Relaxed structures: Fm-3m BaF2(111) on P-3c1 Mg4Ta2O9(0001)

4 cells of BaF2(111) on 3 of Mg4Ta2O9(0001), with [01-1] along [1-100]; the film is strained by +2.2% and +2.2% in the plane and −1.7% along its normal. The learned potential PET-MAD placed the film on the substrate, for up to three pairs of terminations. DFT then relaxed up to 6 Å on each side of the interface, with the rest of the substrate held and the rest of the film rigid, and the same atoms of each slab alone.

The interface (24 Ba, 48 F, 36 Mg, 81 O and 18 Ta atoms), relaxed in r2SCAN+rVV10:
207
Lattice="0 8.8946 0 -7.7029 -4.4473 0 0 0 53.76" pbc="T T F"
Mg -5.136 2.961 6.671
Mg 0 2.961 6.671
Mg -2.568 7.409 6.671
O -5.867 -1.52 7.059
O -3.458 0.121 7.059
O -6.083 1.387 7.056
O -0.947 1.387 7.056
O -3.299 2.927 7.059
O -6.026 4.568 7.059
O -0.89 4.568 7.059
O -3.515 5.834 7.056
O -0.732 7.375 7.059
Ta -5.136 -0.004 7.889
Ta -2.568 4.443 7.889
Ta -0.001 8.89 7.889
Mg -2.568 1.479 8.421
Mg -5.136 5.926 8.421
Mg -0.001 5.926 8.421
O -6.956 -3.149 9.375
O -4.386 -1.299 9.377
O -6.635 -0.003 9.375
O -1.5 -0.003 9.375
O -4.389 1.298 9.375
O -6.954 3.148 9.377
O -1.819 3.148 9.377
O -4.067 4.444 9.375
O -1.821 5.745 9.375
Mg -2.569 -1.483 10.243
Mg -5.136 2.964 10.243
Mg -0.001 2.964 10.243
Ta -5.135 0 10.869
Ta 0 0 10.869
Ta -2.567 4.447 10.869
O -6.103 -1.423 11.689
O -3.419 -0.127 11.689
O -5.883 1.55 11.689
O -0.748 1.55 11.689
O -3.536 3.025 11.689
O -5.987 4.32 11.689
O -0.851 4.32 11.689
O -3.316 5.997 11.689
O -0.968 7.472 11.689
Mg -5.135 -2.965 12.642
Mg -2.568 1.482 12.642
Mg 0 5.93 12.642
Mg -2.568 -1.482 13.093
Mg -5.135 2.965 13.093
Mg 0 2.965 13.093
O -6.735 -3.025 14.046
O -4.387 -1.55 14.046
O -6.852 0.127 14.046
O -1.716 0.127 14.046
O -4.167 1.423 14.046
O -6.955 2.897 14.046
O -1.819 2.897 14.046
O -4.284 4.574 14.046
O -1.6 5.87 14.046
Ta -5.135 0 14.856
Ta 0 0 14.856
Ta -2.568 4.447 14.856
Mg -5.135 -2.965 15.525
Mg -2.568 1.482 15.525
Mg 0 5.93 15.525
O -5.878 -1.287 16.358
O -3.65 0 16.358
O -5.878 1.287 16.358
O -0.743 1.287 16.358
O -3.31 3.161 16.358
O -6.217 4.447 16.358
O -1.082 4.447 16.358
O -3.31 5.734 16.358
O -0.743 7.608 16.358
Mg -2.568 -1.482 17.19
Mg -5.135 2.965 17.19
Mg 0 2.965 17.19
Ta -5.135 0 17.859
Ta 0 0 17.859
Ta -2.568 4.447 17.859
O -6.955 -2.897 18.669
O -4.167 -1.423 18.669
O -6.852 -0.127 18.669
O -1.716 -0.127 18.669
O -4.387 1.55 18.669
O -6.735 3.025 18.669
O -1.6 3.025 18.669
O -4.284 4.32 18.669
O -1.819 5.997 18.669
Mg -5.135 -2.965 19.622
Mg -2.568 1.482 19.622
Mg 0 5.93 19.622
Mg -2.568 -1.482 20.073
Mg -5.135 2.965 20.073
Mg 0 2.965 20.073
O -5.883 -1.55 21.026
O -3.419 0.127 21.026
O -6.103 1.423 21.026
O -0.968 1.423 21.026
O -3.316 2.898 21.026
O -5.987 4.574 21.026
O -0.851 4.574 21.026
O -3.536 5.87 21.026
O -0.748 7.345 21.026
Ta -5.141 0.011 21.841
Ta -7.69 4.446 21.84
Ta -2.575 4.437 21.841
Mg -5.142 -2.938 22.484
Mg -2.541 1.475 22.484
Mg -0.019 5.91 22.484
O -6.972 -3.151 23.341
O -6.623 -0.015 23.341
O -4.36 1.288 23.295
O -6.976 3.132 23.296
O -1.812 3.167 23.342
O -4.071 4.475 23.296
O -4.364 -1.298 23.4
O -1.51 -0.02 23.399
O -1.83 5.766 23.4
Mg -5.135 2.965 24.188
Mg 0 2.966 24.309
Mg -2.568 -1.482 24.43
Ta -5.055 0.033 24.828
Ta -2.635 4.502 24.829
Ta -0.012 8.81 24.828
O -5.838 1.566 25.5
O -3.572 3.057 25.5
O -5.996 4.272 25.501
O -6.098 -1.243 25.766
O -3.41 0.015 25.778
O -0.594 1.457 25.764
O -1.008 4.237 25.766
O -3.442 5.935 25.779
O -0.851 7.395 25.778
Mg -5.365 -2.963 26.121
Mg -7.59 1.285 26.123
Mg -2.45 1.681 26.122
F -6.001 -3.415 27.904
F -6.877 0.965 27.905
F -2.522 2.458 27.903
Ba -7.701 -1.476 28.566
F -2.561 -1.47 28.733
Ba -4.078 0.592 28.819
Ba -3.599 5.085 28.82
Ba -0.016 7.699 28.814
F -5.129 2.974 29.598
F -5.293 -1.473 29.658
F -1.185 0.889 29.664
F -1.208 5.045 29.661
F -7.695 -1.474 31.437
F -3.883 0.747 31.397
F -7.679 3.005 31.395
F -3.826 5.167 31.399
Ba -5.15 -1.5 32.276
Ba -1.289 0.779 32.276
Ba -5.129 2.973 32.284
Ba -1.245 5.191 32.275
F -6.412 -3.698 33.13
F -2.561 -1.474 33.13
F -6.412 0.749 33.13
F -2.561 2.973 33.13
F -5.13 -1.473 34.929
F -1.278 0.751 34.929
F -5.13 2.974 34.929
F -1.278 5.198 34.929
Ba -6.413 -3.697 35.777
Ba -2.561 -1.473 35.777
Ba -6.413 0.75 35.777
Ba -2.561 2.974 35.777
F -7.696 -1.474 36.624
F -3.845 0.749 36.624
F -7.696 2.973 36.624
F -3.845 5.197 36.624
F -6.413 -3.697 38.422
F -2.562 -1.473 38.422
F -6.413 0.751 38.422
F -2.562 2.974 38.422
Ba -7.697 -1.473 39.271
Ba -3.845 0.75 39.271
Ba -7.697 2.974 39.271
Ba -3.845 5.198 39.271
F -5.128 -1.474 40.118
F -1.277 0.749 40.118
F -5.128 2.973 40.118
F -1.277 5.197 40.118
F -7.697 -1.473 41.916
F -3.846 0.751 41.916
F -7.697 2.974 41.916
F -3.846 5.198 41.916
Ba -5.132 -1.478 42.776
Ba -1.28 0.745 42.776
Ba -5.132 2.969 42.776
Ba -1.28 5.193 42.776
F -6.414 -3.696 43.641
F -2.563 -1.472 43.641
F -6.414 0.752 43.641
F -2.563 2.975 43.641
F -5.129 -1.474 45.401
F -1.277 0.75 45.401
F -5.129 2.974 45.401
F -1.277 5.197 45.401
Ba -6.411 -3.699 46.259
Ba -2.56 -1.476 46.259
Ba -6.411 0.748 46.259
Ba -2.56 2.972 46.259
F -7.697 -1.471 47.018
F -3.846 0.753 47.018
F -7.697 2.976 47.018
F -3.846 5.2 47.018

The strained slab of Fm-3m BaF2(111) alone (24 Ba and 48 F atoms), relaxed in r2SCAN+rVV10:
72
Lattice="0 8.8946 0 -7.7029 -4.4473 0 0 0 32" pbc="T T F"
F -6.41 -3.693 6.507
F -2.556 -1.471 6.509
F -6.406 0.753 6.508
F -2.556 2.978 6.507
Ba -7.694 -1.472 7.266
Ba -3.845 0.749 7.266
Ba -7.694 2.978 7.265
Ba -3.839 5.198 7.265
F -5.125 -1.475 8.123
F -1.277 0.751 8.123
F -5.125 2.975 8.121
F -1.272 5.199 8.123
F -7.692 -1.471 9.88
F -3.844 0.752 9.882
F -7.692 2.98 9.882
F -3.838 5.199 9.882
Ba -5.126 -1.474 10.748
Ba -1.276 0.751 10.748
Ba -5.127 2.975 10.748
Ba -1.274 5.199 10.748
F -6.409 -3.696 11.606
F -2.557 -1.472 11.606
F -6.409 0.752 11.606
F -2.557 2.975 11.606
F -5.126 -1.471 13.404
F -1.275 0.753 13.404
F -5.126 2.977 13.404
F -1.275 5.2 13.404
Ba -6.409 -3.695 14.252
Ba -2.558 -1.471 14.252
Ba -6.409 0.753 14.252
Ba -2.558 2.976 14.252
F -7.693 -1.472 15.1
F -3.841 0.752 15.1
F -7.693 2.975 15.1
F -3.841 5.199 15.1
F -6.41 -3.694 16.898
F -2.558 -1.471 16.898
F -6.41 0.753 16.898
F -2.558 2.977 16.898
Ba -7.693 -1.471 17.746
Ba -3.842 0.753 17.746
Ba -7.693 2.976 17.746
Ba -3.842 5.2 17.746
F -5.125 -1.472 18.593
F -1.274 0.752 18.593
F -5.125 2.975 18.593
F -1.274 5.199 18.593
F -7.694 -1.471 20.392
F -3.842 0.753 20.392
F -7.694 2.977 20.392
F -3.842 5.2 20.392
Ba -5.128 -1.476 21.251
Ba -1.277 0.748 21.251
Ba -5.128 2.971 21.251
Ba -1.277 5.195 21.251
F -6.411 -3.693 22.117
F -2.559 -1.47 22.117
F -6.411 0.754 22.117
F -2.559 2.978 22.117
F -5.125 -1.471 23.876
F -1.274 0.752 23.876
F -5.125 2.976 23.876
F -1.274 5.2 23.876
Ba -6.407 -3.697 24.735
Ba -2.556 -1.473 24.735
Ba -6.407 0.75 24.735
Ba -2.556 2.974 24.735
F -7.694 -1.469 25.493
F -3.842 0.755 25.493
F -7.694 2.979 25.493
F -3.842 5.202 25.493
